Relaxed point defects in Th3Na3Ba2F18 (Im-3m)

Each is one defect in a periodic cell, named by the atoms that it adds and removes. Nearby atoms may have rearranged, and its site needn't be the most stable one. Unless it was free, the lattice is the bulk crystal's, which may come from another functional.

One Th vacancy (Ba8F72Na12Th11), relaxed in r2SCAN+rVV10:
103
Lattice="0 0 -11.5698 0 11.5698 0 11.5698 11.5698 -11.5698" pbc="T T T"
Th 11.561 19.827 -23.045
F 10.148 18.668 -21.637
F 9.654 11.816 -21.175
F 11.528 13.697 -21.104
F 11.53 21.123 -20.995
Ba 8.641 8.675 -20.154
Th 11.562 11.647 -19.808
F 7.849 17.44 -19.354
F 10.283 16.047 -18.77
F 10.109 10.271 -18.682
F 7.187 10.239 -18.561
F 10.148 13.053 -18.649
F 10.283 18.79 -18.644
F 7.849 15.337 -17.42
Th 5.738 9.105 -17.254
Na 8.663 11.571 -17.337
Th 9.11 17.355 -17.336
F 7.849 19.374 -17.252
F 7.185 12.901 -16.11
F 10.107 12.869 -15.991
F 10.282 15.92 -16.027
F 10.146 21.657 -16.023
F 10.282 18.663 -15.901
F 7.097 10.231 -15.815
F 3.873 5.723 -15.405
F 5.922 15.364 -15.441
F 5.922 7.679 -15.347
F 7.848 17.27 -15.317
Th 11.56 23.064 -14.865
Ba 8.64 14.465 -14.517
Ba 8.639 20.174 -14.446
Na 5.619 11.59 -14.35
Ba 2.835 14.116 -14.183
Ba 2.834 8.939 -14.099
Th 5.738 17.272 -14.017
F 11.528 13.588 -13.678
F 11.527 21.014 -13.569
F 9.653 11.326 -13.497
F 4.807 9.911 -13.244
F 7.333 12.677 -13.241
F 4.801 13.253 -13.203
F 10.147 16.043 -13.035
F 4.287 4.421 -12.892
F 1.32 7.046 -12.868
F 4.366 7.087 -12.889
F 7.098 15.834 -12.891
F 7.184 18.582 -12.882
F 10.106 18.701 -12.849
F 7.335 9.878 -12.655
F 9.653 13.517 -11.797
F 1.915 2.172 -11.59
Na 2.848 5.786 -11.552
Na 5.619 8.772 -11.572
Th 8.279 11.571 -11.55
Th 11.561 14.884 -11.628
Na 8.662 17.356 -11.551
F 1.916 9.399 -11.514
Na 5.62 14.368 -11.532
F 9.655 21.196 -11.305
F 7.335 13.262 -10.444
F 10.108 16.01 -10.253
F 1.321 4.525 -10.236
F 4.368 4.483 -10.214
F 4.288 7.15 -10.212
F 7.1 7.306 -10.211
F 7.186 16.129 -10.22
F 1.345 7.111 -10.071
F 4.802 9.888 -9.903
F 7.335 10.464 -9.858
F 4.805 13.227 -9.863
F 1.916 11.61 -9.381
Th 5.739 5.868 -9.086
Ba 2.835 14.202 -9.005
Ba 2.836 9.025 -8.922
Na 5.619 11.551 -8.754
Ba 8.641 14.537 -8.656
Na 0.088 5.79 -8.649
F 5.923 15.461 -7.757
F 3.874 5.847 -7.699
F 5.923 7.777 -7.662
F 7.099 12.91 -7.287
F 1.408 4.421 -7.216
F 1.344 1.482 -7.092
F 1.408 7.235 -7.132
F 4.37 10.232 -7.072
F 4.287 12.91 -7.129
F 1.322 10.255 -7.028
Na 0.088 2.903 -5.771
Th 2.494 5.785 -5.767
Na 0.088 8.668 -5.763
Na 2.848 11.571 -5.767
Th 5.739 14.036 -5.849
F 3.874 15.424 -5.829
F 3.874 7.717 -5.705
F 1.32 12.886 -4.506
F 4.368 12.908 -4.463
F 1.408 4.337 -4.402
F 1.342 10.089 -4.442
F 4.285 10.231 -4.406
F 1.408 7.15 -4.319
Na 0.088 5.781 -2.885
F 1.915 11.531 -2.154
F 1.344 4.46 -1.464
